Relaxed structures from a DFT study of interstitial H near the interface of h-BN on monolayer MoS2

They can include metastable forms and reference structures, such as a clean host or a free molecule. Learned potentials proposed many of the starting structures, and made any amorphous part.

A periodic cell (B126HMo26N126S52, charge -1), relaxed in r2SCAN+rVV10:
331
Lattice="11.4384 0 0 0 19.8119 0 0 0 16.3476" pbc="T T T"
S 9.784 0.741 1.52
S 6.698 1.507 1.52
S 3.617 2.264 1.524
S 0.536 3.017 1.52
S 8.896 3.786 1.528
S 5.818 4.549 1.53
S 2.741 5.308 1.523
S 11.09 6.072 1.524
S 8.012 6.834 1.533
S 4.937 7.596 1.533
S 1.857 8.358 1.531
S 10.211 9.121 1.533
S 7.132 9.882 1.535
S 4.056 10.643 1.534
S 0.975 11.406 1.534
S 9.333 12.166 1.535
S 6.254 12.925 1.533
S 3.174 13.688 1.531
S 0.094 14.452 1.532
S 8.456 15.211 1.531
S 5.375 15.973 1.525
S 2.291 16.736 1.521
S 10.656 17.501 1.527
S 7.58 18.261 1.519
S 4.498 19.03 1.517
S 1.411 19.794 1.519
Mo 8.021 0.232 3.066
Mo 4.938 0.993 3.076
Mo 1.853 1.753 3.084
Mo 10.221 2.512 3.086
Mo 7.138 3.277 3.083
Mo 4.056 4.039 3.082
Mo 0.976 4.797 3.069
Mo 9.335 5.562 3.085
Mo 6.254 6.325 3.088
Mo 3.176 7.085 3.084
Mo 0.095 7.848 3.085
Mo 8.452 8.611 3.09
Mo 5.374 9.373 3.09
Mo 2.296 10.135 3.089
Mo 10.653 10.897 3.09
Mo 7.572 11.658 3.091
Mo 4.494 12.421 3.089
Mo 1.415 13.184 3.088
Mo 9.774 13.944 3.088
Mo 6.694 14.706 3.085
Mo 3.614 15.47 3.081
Mo 0.536 16.233 3.083
Mo 8.896 16.994 3.082
Mo 5.817 17.757 3.074
Mo 2.734 18.521 3.064
Mo 11.098 19.286 3.085
S 9.785 0.741 4.642
S 6.702 1.496 4.634
S 3.62 2.26 4.637
S 0.537 3.012 4.644
S 8.896 3.784 4.641
S 5.816 4.543 4.641
S 2.731 5.301 4.637
S 11.099 6.062 4.638
S 8.014 6.83 4.644
S 4.933 7.591 4.644
S 1.856 8.353 4.641
S 10.214 9.117 4.644
S 7.132 9.881 4.646
S 4.055 10.644 4.646
S 0.977 11.407 4.645
S 9.333 12.168 4.646
S 6.253 12.93 4.644
S 3.174 13.696 4.642
S 0.096 14.458 4.642
S 8.455 15.218 4.641
S 5.374 15.982 4.635
S 2.295 16.75 4.635
S 10.655 17.503 4.638
S 7.577 18.271 4.633
S 4.491 19.028 4.629
S 1.411 19.795 4.641
H 0.104 1.256 6.142
B 0.105 1.258 7.465
N 1.486 1.736 7.84
N 10.44 2.215 7.841
N 11.267 19.636 7.843
N 8.82 0.315 7.932
B 2.551 0.798 7.925
B 9.103 1.738 7.919
B 1.741 3.133 7.915
B 10.72 3.606 7.924
N 0.649 4.09 7.926
N 5.549 9.749 7.948
B 5.821 11.164 7.942
N 7.184 11.635 7.946
N 4.732 12.108 7.946
B 0.911 18.716 7.916
N 2.285 19.183 7.927
B 9.922 19.184 7.927
B 5.009 0.318 8.029
N 6.371 0.787 8.025
N 3.924 1.26 8.005
B 6.644 2.204 8.001
B 4.191 2.674 7.99
N 8 2.678 7.987
N 5.554 3.148 7.993
N 3.105 3.621 7.982
B 8.275 4.09 7.99
B 5.824 4.561 7.982
N 9.634 4.566 8.004
B 3.372 5.031 7.993
N 7.184 5.037 7.987
B 0.919 5.496 8.001
N 4.734 5.507 7.983
N 2.282 5.977 8.016
B 9.908 5.973 8.033
B 7.458 6.448 7.996
B 5.005 6.919 7.981
N 8.819 6.921 8.033
B 2.552 7.388 8.026
N 6.367 7.393 7.976
N 3.914 7.863 7.997
B 9.091 8.333 8.031
B 6.639 8.805 7.968
B 4.186 9.276 7.976
N 8.001 9.277 7.99
B 1.736 9.746 8.027
N 3.097 10.22 7.988
B 10.724 10.218 8.031
N 0.647 10.69 8.025
B 8.273 10.691 7.976
N 9.635 11.162 7.996
B 3.37 11.635 7.965
B 0.919 12.105 7.987
N 2.281 12.578 7.97
B 9.907 12.577 7.977
N 11.269 13.047 7.973
B 7.456 13.052 7.965
B 5.005 13.525 7.973
N 8.817 13.521 7.972
B 2.554 13.995 7.975
N 6.367 13.995 7.986
B 0.103 14.465 7.971
N 3.917 14.467 7.993
N 1.466 14.935 7.976
B 9.09 14.938 7.992
B 6.639 15.412 8.025
N 10.451 15.405 7.981
B 4.189 15.885 8.022
N 8.001 15.88 8.029
B 1.737 16.354 7.989
N 3.101 16.825 8.013
B 10.725 16.825 7.986
N 0.649 17.29 7.98
B 8.276 17.298 8.033
N 9.634 17.763 8.005
B 3.369 18.247 7.998
N 4.735 18.712 8.045
B 7.466 19.659 8.006
N 11.27 6.447 8.051
B 0.103 7.858 8.063
N 1.464 8.334 8.058
N 10.452 8.805 8.063
N 5.551 16.354 8.053
B 5.824 17.772 8.056
N 7.186 18.24 8.051
N 5.006 0.314 11.245
B 8.82 0.314 11.23
N 2.555 0.785 11.229
B 6.368 0.785 11.243
N 0.104 1.257 11.225
B 3.915 1.256 11.236
B 1.464 1.728 11.217
N 9.091 1.729 11.232
B 10.454 2.199 11.218
N 4.189 2.672 11.247
B 8.003 2.671 11.24
N 1.738 3.144 11.231
B 3.099 3.614 11.24
N 10.726 3.616 11.232
B 0.648 4.086 11.231
B 9.637 4.557 11.241
N 0.921 5.502 11.245
B 2.283 5.973 11.25
B 11.271 6.445 11.249
B 3.1 16.825 11.246
N 10.726 16.824 11.249
B 0.649 17.297 11.239
N 8.275 17.295 11.25
N 5.823 17.767 11.249
B 9.636 17.769 11.239
N 3.372 18.238 11.241
B 7.185 18.24 11.244
N 0.921 18.711 11.23
B 4.733 18.711 11.242
B 2.282 19.183 11.228
N 9.908 19.182 11.231
N 7.457 19.654 11.243
B 11.27 19.656 11.217
N 6.64 2.2 11.25
B 5.55 3.143 11.251
N 8.274 4.087 11.251
N 5.823 4.559 11.26
N 3.372 5.031 11.253
B 7.185 5.029 11.257
B 4.734 5.501 11.258
N 9.909 5.974 11.253
N 7.457 6.446 11.263
N 5.006 6.918 11.264
B 8.82 6.917 11.259
N 2.556 7.39 11.258
B 6.368 7.388 11.264
N 0.104 7.861 11.258
B 3.917 7.86 11.261
B 1.466 8.332 11.257
N 9.092 8.333 11.263
N 6.641 8.805 11.266
B 10.454 8.804 11.26
N 4.19 9.277 11.264
B 8.003 9.276 11.264
N 1.739 9.749 11.262
B 5.551 9.748 11.264
B 3.1 10.22 11.262
N 10.726 10.22 11.263
B 0.649 10.692 11.262
N 8.275 10.692 11.265
N 5.824 11.163 11.264
B 9.637 11.164 11.263
N 3.373 11.635 11.263
B 7.186 11.635 11.264
N 0.922 12.107 11.264
B 4.735 12.107 11.262
B 2.283 12.579 11.262
N 9.909 12.579 11.264
N 7.458 13.05 11.263
B 11.271 13.051 11.262
N 5.007 13.522 11.262
B 8.82 13.523 11.262
N 2.555 13.994 11.261
B 6.369 13.994 11.26
N 0.104 14.465 11.261
B 3.917 14.466 11.258
B 1.466 14.938 11.257
N 9.092 14.937 11.26
N 6.641 15.408 11.258
B 10.454 15.41 11.256
N 4.189 15.88 11.255
B 8.003 15.882 11.255
N 1.738 16.352 11.251
B 5.551 16.353 11.252
B 5.824 17.766 14.442
N 7.185 18.237 14.447
N 4.734 18.708 14.446
B 5.006 0.311 14.477
N 8.818 0.312 14.516
B 2.556 0.783 14.528
N 6.368 0.783 14.483
N 3.917 1.254 14.512
B 9.091 1.727 14.539
B 6.64 2.197 14.525
B 4.189 2.67 14.536
N 8.002 2.67 14.541
B 1.738 3.142 14.54
N 5.551 3.142 14.544
N 3.1 3.614 14.541
B 10.726 3.614 14.532
N 0.649 4.087 14.52
B 8.275 4.085 14.54
N 9.637 4.558 14.518
B 3.372 5.029 14.53
B 0.921 5.501 14.485
N 4.734 5.501 14.55
N 2.283 5.974 14.491
B 9.91 5.972 14.487
B 7.459 6.444 14.537
N 11.271 6.445 14.454
B 5.006 6.916 14.548
N 8.82 6.916 14.498
B 2.554 7.388 14.489
B 0.104 7.859 14.451
N 3.916 7.86 14.528
N 1.465 8.331 14.459
B 9.092 8.33 14.496
N 10.453 8.802 14.461
B 4.188 9.274 14.549
N 8.003 9.273 14.538
B 1.737 9.745 14.495
N 3.098 10.217 14.536
B 10.725 10.216 14.495
N 0.648 10.689 14.499
N 9.636 11.16 14.531
B 0.92 12.104 14.54
B 5.007 13.521 14.55
B 2.556 13.992 14.549
N 6.368 13.993 14.537
N 3.918 14.464 14.528
B 9.091 14.937 14.537
B 6.64 15.408 14.493
B 4.19 15.879 14.488
N 8.002 15.88 14.495
B 1.739 16.351 14.531
N 5.552 16.351 14.455
N 3.101 16.822 14.489
B 10.725 16.823 14.54
N 0.649 17.294 14.542
B 8.274 17.295 14.482
N 9.635 17.766 14.515
B 3.373 18.237 14.48
B 0.922 18.709 14.539
N 2.284 19.18 14.517
B 9.908 19.181 14.529
B 7.457 19.652 14.478
B 0.104 1.255 14.557
N 1.466 1.727 14.555
N 10.453 2.199 14.556
B 5.824 4.557 14.555
N 7.186 5.029 14.55
N 6.369 7.387 14.555
B 6.641 8.802 14.56
N 5.55 9.746 14.579
B 8.275 10.688 14.552
B 5.823 11.161 14.584
B 3.371 11.633 14.559
N 7.186 11.633 14.58
N 4.734 12.105 14.579
N 2.282 12.576 14.555
B 9.908 12.576 14.552
B 7.457 13.049 14.56
N 11.27 13.047 14.556
N 8.819 13.52 14.556
B 0.104 14.464 14.559
N 1.466 14.935 14.552
N 10.453 15.407 14.551
N 11.27 19.652 14.554

A periodic cell (B126HMo26N126S52, charge -1), relaxed in r2SCAN+rVV10:
331
Lattice="11.4384 0 0 0 19.8119 0 0 0 16.3476" pbc="T T T"
S 4.939 0.307 1.516
S 1.882 1.072 1.468
S 10.175 1.849 1.545
S 4.036 3.359 1.526
S 6.229 5.636 1.539
S 3.141 6.39 1.542
S 0.068 7.152 1.54
S 8.424 7.918 1.535
S 5.343 8.676 1.536
S 2.264 9.438 1.534
S 10.626 10.199 1.531
S 7.546 10.963 1.529
S 4.467 11.726 1.528
S 1.388 12.486 1.524
S 9.749 13.248 1.521
S 6.674 14.016 1.523
S 3.597 14.777 1.518
S 0.515 15.525 1.506
S 8.874 16.302 1.515
S 5.811 17.076 1.523
S 2.729 17.822 1.502
S 11.073 18.547 1.463
S 8.008 19.374 1.542
S 7.13 2.59 1.552
S 0.937 4.108 1.551
S 9.316 4.864 1.558
Mo 0.107 0.528 2.94
Mo 0.957 17.311 3.046
Mo 8.449 1.345 3.141
Mo 5.348 2.085 3.08
Mo 2.277 2.828 3.072
Mo 10.609 3.591 3.146
Mo 7.542 4.377 3.104
Mo 4.47 5.128 3.094
Mo 1.383 5.886 3.1
Mo 9.743 6.661 3.094
Mo 6.664 7.414 3.094
Mo 3.584 8.172 3.092
Mo 0.506 8.934 3.09
Mo 8.864 9.698 3.087
Mo 5.785 10.459 3.086
Mo 2.706 11.221 3.084
Mo 11.067 11.983 3.08
Mo 7.991 12.745 3.08
Mo 4.912 13.509 3.078
Mo 1.832 14.27 3.072
Mo 10.194 15.029 3.068
Mo 7.12 15.794 3.075
Mo 4.042 16.558 3.066
Mo 9.335 18.079 3.063
Mo 6.244 18.853 3.084
Mo 3.167 19.607 3.051
S 4.906 0.303 4.631
S 1.792 1.042 4.591
S 4.021 3.341 4.639
S 3.147 6.394 4.649
S 8.422 7.929 4.65
S 5.343 8.684 4.646
S 2.264 9.446 4.644
S 10.625 10.209 4.64
S 7.548 10.971 4.64
S 4.466 11.735 4.638
S 1.387 12.499 4.634
S 9.752 13.26 4.631
S 6.675 14.021 4.634
S 3.592 14.788 4.626
S 0.514 15.551 4.62
S 8.887 16.309 4.623
S 5.798 17.068 4.628
S 2.713 17.832 4.604
S 11.093 18.632 4.588
S 8.006 19.333 4.644
S 7.082 2.602 4.657
S 0.972 4.101 4.655
S 9.293 4.9 4.664
S 6.22 5.643 4.657
S 0.065 7.162 4.652
S 10.061 1.952 4.879
H 9.246 2.737 5.723
N 11.135 12.717 7.949
B 11.408 14.132 7.934
N 1.331 14.603 7.949
B 8.955 14.604 7.948
N 10.317 15.076 7.922
B 1.603 16.02 7.941
B 10.59 16.492 7.935
N 0.514 16.964 7.941
B 3.236 17.907 7.947
N 4.598 18.378 7.946
B 2.418 0.454 7.996
N 6.234 0.453 7.989
N 3.781 0.925 7.978
B 6.505 1.867 8.016
B 4.053 2.339 7.982
B 1.602 2.81 8.047
N 5.416 2.811 7.986
N 2.963 3.283 8.003
B 5.688 4.225 7.979
B 3.236 4.697 7.978
N 7.05 4.697 8.007
B 0.785 5.168 8.027
N 4.598 5.169 7.957
N 2.146 5.641 7.988
B 9.773 5.64 8.035
B 7.322 6.112 7.989
N 11.134 6.112 8.017
B 4.871 6.585 7.965
N 8.684 6.584 7.999
B 2.42 7.056 7.974
N 6.233 7.057 7.975
N 3.782 7.529 7.976
B 11.407 7.527 7.978
N 1.331 8 7.975
B 8.956 8 7.98
B 6.505 8.472 7.999
N 10.318 8.471 7.968
B 4.054 8.944 8.01
N 7.866 8.944 7.996
B 1.604 9.415 7.984
N 5.416 9.416 8.033
N 2.966 9.887 8.022
B 10.59 9.887 7.963
N 0.514 10.358 7.972
B 8.138 10.359 8.002
N 9.5 10.831 7.975
B 3.238 11.302 8.038
N 7.049 11.303 8.042
B 0.787 11.774 7.974
N 2.148 12.245 8.012
B 9.772 12.246 7.962
B 7.321 12.717 8.02
B 4.871 13.189 8.047
N 8.682 13.189 7.976
B 2.421 13.66 7.994
N 6.232 13.66 8.036
N 3.782 14.131 8.021
B 6.504 15.075 7.989
B 4.054 15.547 7.98
N 7.866 15.547 7.959
N 5.415 16.018 7.977
N 2.965 16.49 7.952
B 8.139 16.963 7.955
B 5.688 17.434 7.953
N 9.501 17.436 7.96
N 7.05 17.906 7.963
B 0.785 18.379 7.977
N 2.147 18.851 7.973
B 9.774 18.85 8.013
B 7.323 19.322 7.994
N 11.135 19.322 8.035
B 4.871 19.794 7.96
N 8.685 19.793 8.05
B 11.408 0.924 8.077
N 1.33 1.396 8.057
B 8.956 1.394 8.101
N 10.318 1.867 8.135
N 7.867 2.338 8.084
B 10.591 3.282 8.116
N 0.512 3.754 8.083
B 8.139 3.754 8.067
N 9.5 4.226 8.098
B 5.688 10.831 8.053
N 4.599 11.774 8.071
N 2.425 13.656 11.248
B 6.239 13.656 11.25
B 3.788 14.128 11.248
N 11.413 14.128 11.247
B 1.336 14.6 11.246
N 8.962 14.6 11.248
N 6.511 15.072 11.248
B 10.324 15.072 11.247
N 4.06 15.543 11.246
B 7.872 15.543 11.249
N 1.609 16.015 11.245
B 5.422 16.015 11.248
B 2.971 16.486 11.246
N 10.596 16.486 11.248
B 0.519 16.958 11.248
N 3.243 17.901 11.249
N 2.426 0.448 11.261
B 6.238 0.448 11.269
B 3.787 0.92 11.265
N 11.413 0.92 11.271
B 1.336 1.391 11.269
N 8.961 1.391 11.28
N 6.51 1.863 11.279
B 10.324 1.863 11.28
N 4.06 2.335 11.272
B 7.872 2.335 11.284
N 1.609 2.807 11.274
B 5.421 2.806 11.278
B 2.97 3.278 11.274
N 10.596 3.279 11.285
B 0.519 3.75 11.281
N 8.145 3.75 11.289
N 5.694 4.222 11.282
B 9.507 4.222 11.288
N 3.243 4.694 11.276
B 7.056 4.693 11.286
N 0.792 5.166 11.281
B 4.604 5.165 11.278
B 2.153 5.637 11.277
N 9.779 5.637 11.286
N 7.328 6.109 11.283
B 11.141 6.109 11.281
N 4.877 6.58 11.276
B 8.69 6.58 11.282
N 2.426 7.052 11.273
B 6.239 7.052 11.276
B 3.788 7.524 11.272
N 11.413 7.524 11.275
B 1.336 7.996 11.271
N 8.962 7.996 11.274
N 6.511 8.467 11.27
B 10.324 8.467 11.271
N 4.06 8.939 11.266
B 7.873 8.939 11.269
N 1.609 9.411 11.264
B 5.422 9.411 11.265
B 2.97 9.883 11.262
N 10.596 9.882 11.264
B 0.519 10.354 11.261
N 8.145 10.354 11.261
N 5.694 10.826 11.259
B 9.507 10.826 11.259
N 3.242 11.298 11.256
B 7.056 11.298 11.257
N 0.791 11.769 11.254
B 4.604 11.769 11.255
B 2.153 12.241 11.252
N 9.779 12.241 11.253
N 7.328 12.713 11.252
B 11.141 12.713 11.251
N 4.877 13.185 11.25
B 8.69 13.185 11.251
N 8.145 16.958 11.252
N 5.694 17.43 11.251
B 9.507 17.43 11.253
B 7.055 17.902 11.256
N 0.792 18.373 11.253
B 4.604 18.373 11.254
B 2.153 18.845 11.254
N 9.779 18.845 11.261
N 7.328 19.317 11.265
B 11.141 19.317 11.262
N 4.877 19.788 11.261
B 8.689 19.788 11.27
N 10.328 1.858 14.448
N 4.608 11.764 14.439
B 2.429 0.445 14.511
N 6.244 0.443 14.546
N 3.791 0.915 14.538
B 11.417 0.916 14.46
N 1.34 1.387 14.466
B 8.967 1.387 14.485
B 6.516 1.858 14.547
N 7.878 2.329 14.51
B 1.612 2.801 14.496
N 2.973 3.273 14.538
B 10.6 3.272 14.476
N 0.522 3.745 14.484
B 8.15 3.744 14.53
N 9.511 4.216 14.502
B 0.795 5.159 14.534
B 9.783 5.63 14.542
N 11.144 6.103 14.546
B 6.514 8.463 14.541
B 4.064 8.934 14.523
N 7.876 8.935 14.541
B 1.614 9.406 14.544
N 5.426 9.407 14.498
N 2.975 9.878 14.503
N 0.524 10.349 14.549
B 8.148 10.35 14.521
B 5.697 10.821 14.466
N 9.51 10.821 14.543
B 3.248 11.292 14.476
N 7.059 11.293 14.472
B 0.796 11.764 14.534
N 2.158 12.235 14.492
B 9.782 12.236 14.543
B 7.331 12.708 14.484
B 4.88 13.179 14.454
N 8.692 13.179 14.522
B 2.43 13.65 14.5
N 6.242 13.651 14.463
N 3.791 14.122 14.471
N 1.341 14.593 14.537
B 8.965 14.595 14.545
B 6.514 15.066 14.507
B 4.063 15.537 14.509
N 7.875 15.537 14.535
B 1.613 16.01 14.541
N 5.425 16.009 14.518
N 2.974 16.481 14.531
N 0.524 16.954 14.543
B 8.149 16.953 14.545
B 5.698 17.424 14.547
N 9.511 17.426 14.538
B 3.246 17.897 14.542
N 7.06 17.896 14.546
B 0.795 18.37 14.516
N 2.157 18.841 14.519
B 9.784 18.841 14.505
B 7.334 19.312 14.536
N 11.145 19.313 14.477
N 8.695 19.784 14.497
B 4.063 2.33 14.554
N 5.426 2.801 14.57
B 5.698 4.216 14.586
B 3.246 4.688 14.571
N 7.06 4.687 14.572
N 4.608 5.16 14.597
N 2.156 5.631 14.562
B 7.332 6.103 14.578
B 4.881 6.575 14.586
N 8.694 6.575 14.566
B 2.43 7.047 14.57
N 6.243 7.048 14.578
N 3.792 7.52 14.566
B 11.417 7.518 14.57
N 1.341 7.99 14.566
B 8.965 7.99 14.567
N 10.327 8.462 14.573
B 10.6 9.878 14.563
N 11.145 12.707 14.551
B 11.417 14.123 14.556
N 10.327 15.066 14.566
B 10.6 16.483 14.554
N 4.608 18.368 14.553
B 4.881 19.784 14.555

A periodic cell (B126HMo26N126S52, net moment 1 μB), relaxed in r2SCAN+rVV10:
331
Lattice="11.4384 0 0 0 19.8119 0 0 0 16.3476" pbc="T T T"
S 1.332 0.039 1.502
S 9.695 0.796 1.524
S 6.634 1.552 1.531
S 3.547 2.319 1.514
S 0.464 3.081 1.511
S 8.82 3.842 1.518
S 5.746 4.6 1.519
S 2.667 5.362 1.514
S 11.02 6.126 1.514
S 7.94 6.889 1.516
S 4.866 7.648 1.514
S 1.786 8.41 1.512
S 10.14 9.175 1.513
S 7.062 9.936 1.513
S 3.986 10.694 1.51
S 0.902 11.456 1.51
S 9.261 12.223 1.516
S 6.186 12.98 1.512
S 3.097 13.731 1.5
S 0.019 14.502 1.51
S 8.388 15.277 1.528
S 5.293 16.001 1.474
S 2.216 16.791 1.497
S 10.573 17.555 1.52
S 4.399 19.102 1.476
S 7.511 18.322 1.554
Mo 3.539 15.513 3.047
Mo 5.691 17.794 2.99
Mo 2.654 18.578 3.048
Mo 7.957 0.293 3.107
Mo 4.865 1.046 3.07
Mo 1.783 1.809 3.065
Mo 10.148 2.579 3.071
Mo 7.065 3.334 3.079
Mo 3.983 4.095 3.071
Mo 0.905 4.857 3.069
Mo 9.262 5.62 3.072
Mo 6.183 6.381 3.072
Mo 3.105 7.141 3.07
Mo 0.024 7.905 3.069
Mo 8.381 8.667 3.071
Mo 5.304 9.427 3.069
Mo 2.225 10.188 3.067
Mo 10.582 10.951 3.069
Mo 7.502 11.712 3.07
Mo 4.422 12.473 3.063
Mo 1.343 13.233 3.063
Mo 9.703 13.998 3.074
Mo 6.623 14.761 3.068
Mo 0.469 16.281 3.06
Mo 8.837 17.048 3.104
Mo 11.028 19.338 3.069
S 1.35 0.031 4.62
S 9.73 0.812 4.632
S 6.613 1.565 4.639
S 3.542 2.314 4.623
S 0.471 3.081 4.625
S 8.826 3.846 4.631
S 5.741 4.605 4.629
S 2.665 5.363 4.627
S 11.023 6.127 4.626
S 7.941 6.891 4.628
S 4.864 7.651 4.626
S 1.786 8.413 4.624
S 10.141 9.175 4.626
S 7.061 9.937 4.627
S 3.985 10.699 4.622
S 0.906 11.46 4.622
S 9.262 12.218 4.626
S 6.179 12.982 4.622
S 3.103 13.746 4.615
S 0.031 14.505 4.622
S 8.379 15.253 4.635
S 5.296 16.042 4.598
S 2.231 16.793 4.604
S 10.617 17.551 4.627
S 4.424 19.066 4.599
S 7.621 18.351 4.777
H 8.598 18.63 5.723
B 0.132 1.243 7.942
N 1.494 1.714 7.932
N 10.48 2.186 7.948
B 5.851 4.545 7.949
N 6.396 7.374 7.947
B 6.668 8.789 7.94
N 5.578 9.733 7.927
B 8.303 10.676 7.945
B 5.851 11.148 7.922
B 3.399 11.619 7.947
N 7.213 11.62 7.922
N 4.761 12.092 7.927
N 2.31 12.563 7.946
B 7.485 13.036 7.949
N 11.298 13.034 7.947
B 2.584 13.978 7.948
B 0.132 14.45 7.946
N 1.494 14.922 7.944
B 5.033 0.297 8.018
N 8.845 0.298 8.013
B 2.583 0.77 7.954
N 6.395 0.77 8.031
N 3.945 1.241 7.973
B 9.119 1.715 7.975
B 6.667 2.185 7.983
B 4.216 2.657 7.959
N 8.029 2.657 7.968
B 1.766 3.13 7.953
N 5.578 3.128 7.957
N 3.127 3.601 7.956
B 10.754 3.602 7.967
N 0.677 4.074 7.978
B 8.303 4.073 7.962
N 9.665 4.545 7.98
B 3.399 5.017 7.976
N 7.213 5.016 7.95
B 0.949 5.489 8.017
N 4.761 5.488 7.958
N 2.31 5.96 8.018
B 9.938 5.96 8.008
B 7.486 6.431 7.961
N 11.298 6.431 8.044
B 5.033 6.903 7.961
N 8.848 6.902 7.995
B 2.582 7.375 8.021
B 0.132 7.846 8.048
N 3.944 7.847 7.986
N 1.493 8.318 8.048
B 9.12 8.318 7.996
N 10.481 8.789 8.032
B 4.216 9.261 7.962
N 8.031 9.26 7.954
B 1.765 9.732 8.011
N 3.126 10.204 7.974
B 10.753 10.204 8.001
N 0.676 10.675 8.001
N 9.664 11.147 7.964
B 0.949 12.09 7.961
B 9.936 12.562 7.953
B 5.034 13.507 7.955
N 8.847 13.508 7.957
N 6.396 13.98 7.975
N 3.945 14.451 7.968
B 9.119 14.922 7.988
B 6.667 15.393 8.025
N 10.48 15.394 7.968
B 4.218 15.865 8.004
N 8.03 15.866 8.04
B 1.767 16.336 7.961
N 5.579 16.337 8.049
N 3.129 16.808 7.993
B 10.754 16.808 7.981
N 0.676 17.28 7.958
N 9.662 17.752 8.021
B 3.401 18.223 8
B 0.95 18.695 7.956
N 4.762 18.694 8.043
N 2.311 19.166 7.963
B 9.937 19.168 8.005
N 11.297 19.639 7.956
B 8.301 17.278 8.064
B 5.849 17.751 8.065
N 7.212 18.224 8.082
B 7.482 19.64 8.056
B 3.125 3.601 11.25
B 0.674 4.072 11.25
N 5.849 4.544 11.25
N 3.398 5.016 11.247
B 7.21 5.016 11.25
N 0.947 5.487 11.247
B 4.759 5.488 11.247
B 2.308 5.959 11.246
N 9.934 5.959 11.247
N 7.482 6.431 11.247
B 11.296 6.431 11.246
N 5.032 6.902 11.245
B 8.844 6.903 11.246
N 2.581 7.374 11.244
B 6.393 7.374 11.245
N 0.129 7.846 11.244
B 3.942 7.846 11.244
B 1.491 8.318 11.243
N 9.116 8.318 11.244
N 6.665 8.789 11.243
B 10.478 8.789 11.243
N 4.215 9.261 11.242
B 8.027 9.261 11.243
N 1.764 9.733 11.242
B 5.576 9.733 11.242
B 3.125 10.205 11.242
N 10.751 10.205 11.242
B 0.674 10.676 11.242
N 8.3 10.676 11.243
N 5.849 11.148 11.242
B 9.662 11.148 11.244
N 3.398 11.62 11.241
B 7.21 11.62 11.244
N 0.947 12.092 11.242
B 4.759 12.091 11.242
B 2.308 12.563 11.242
N 9.934 12.563 11.245
N 7.483 13.035 11.246
B 11.296 13.035 11.245
N 5.032 13.506 11.243
B 8.845 13.506 11.248
N 2.58 13.978 11.242
B 6.393 13.978 11.247
N 0.13 14.45 11.247
B 3.942 14.45 11.244
B 1.491 14.922 11.246
N 4.214 15.865 11.246
N 1.763 16.337 11.247
B 3.125 16.808 11.248
N 3.397 18.224 11.25
N 5.032 0.299 11.254
B 8.845 0.299 11.261
N 2.58 0.77 11.252
B 6.393 0.771 11.258
N 0.13 1.242 11.255
B 3.942 1.242 11.253
B 1.491 1.714 11.253
N 9.117 1.714 11.259
N 6.666 2.186 11.256
B 10.479 2.186 11.256
N 4.215 2.657 11.251
B 8.027 2.658 11.257
N 1.764 3.129 11.25
B 5.576 3.129 11.253
N 10.751 3.6 11.252
N 8.3 4.072 11.252
B 9.661 4.544 11.251
N 9.117 14.921 11.252
N 6.666 15.393 11.25
B 10.479 15.393 11.252
B 8.027 15.865 11.254
B 5.576 16.337 11.251
N 10.751 16.808 11.255
B 0.674 17.28 11.252
N 8.3 17.28 11.258
N 5.849 17.752 11.254
B 9.662 17.752 11.259
B 7.21 18.224 11.259
N 0.946 18.695 11.253
B 4.759 18.695 11.253
B 2.308 19.167 11.252
N 9.934 19.167 11.26
N 7.483 19.639 11.26
B 11.296 19.639 11.257
N 11.293 6.432 14.447
B 0.127 7.847 14.439
N 1.488 8.319 14.437
N 5.574 16.338 14.443
B 5.846 17.753 14.443
B 5.029 0.298 14.49
N 8.84 0.299 14.521
B 2.578 0.771 14.544
N 6.39 0.77 14.495
N 3.94 1.242 14.526
B 9.113 1.714 14.547
B 6.662 2.185 14.533
B 4.212 2.658 14.541
N 8.024 2.658 14.547
B 1.761 3.131 14.544
N 5.573 3.129 14.548
N 3.122 3.602 14.539
B 10.749 3.602 14.536
N 0.672 4.075 14.519
B 8.298 4.073 14.543
N 9.66 4.546 14.521
B 3.394 5.018 14.518
N 7.208 5.017 14.548
B 0.944 5.489 14.476
N 4.756 5.489 14.536
N 2.305 5.961 14.473
B 9.932 5.96 14.485
B 7.481 6.432 14.532
B 5.028 6.904 14.53
N 8.843 6.903 14.496
B 2.577 7.376 14.467
N 6.391 7.375 14.543
N 3.938 7.847 14.502
B 9.115 8.318 14.492
B 6.663 8.79 14.547
N 10.476 8.79 14.454
B 4.211 9.262 14.523
N 8.026 9.261 14.533
B 1.76 9.733 14.472
N 3.121 10.205 14.507
B 10.748 10.204 14.484
N 0.671 10.676 14.481
B 8.298 10.677 14.542
N 9.659 11.148 14.523
B 3.394 11.62 14.533
B 0.943 12.091 14.52
N 2.305 12.564 14.532
B 9.931 12.564 14.537
B 7.48 13.037 14.541
N 11.293 13.035 14.54
B 5.029 13.508 14.527
N 8.842 13.508 14.538
B 2.579 13.979 14.532
N 6.391 13.981 14.514
B 0.127 14.451 14.545
N 3.94 14.452 14.51
N 1.489 14.923 14.541
B 9.113 14.924 14.519
B 6.663 15.395 14.475
N 10.475 15.395 14.536
B 4.213 15.866 14.479
N 8.024 15.867 14.478
B 1.762 16.338 14.528
N 3.124 16.809 14.491
B 10.747 16.81 14.532
N 0.671 17.281 14.543
B 8.296 17.282 14.477
N 9.658 17.753 14.509
B 3.396 18.224 14.49
N 7.207 18.225 14.451
B 0.944 18.696 14.55
N 4.757 18.696 14.455
N 2.306 19.167 14.533
B 9.93 19.168 14.533
B 7.479 19.639 14.487
B 0.127 1.243 14.57
N 1.489 1.715 14.569
N 10.476 2.187 14.565
B 5.846 4.545 14.55
N 5.573 9.733 14.558
B 5.846 11.149 14.562
N 7.208 11.621 14.565
N 4.756 12.093 14.554
N 11.292 19.64 14.565
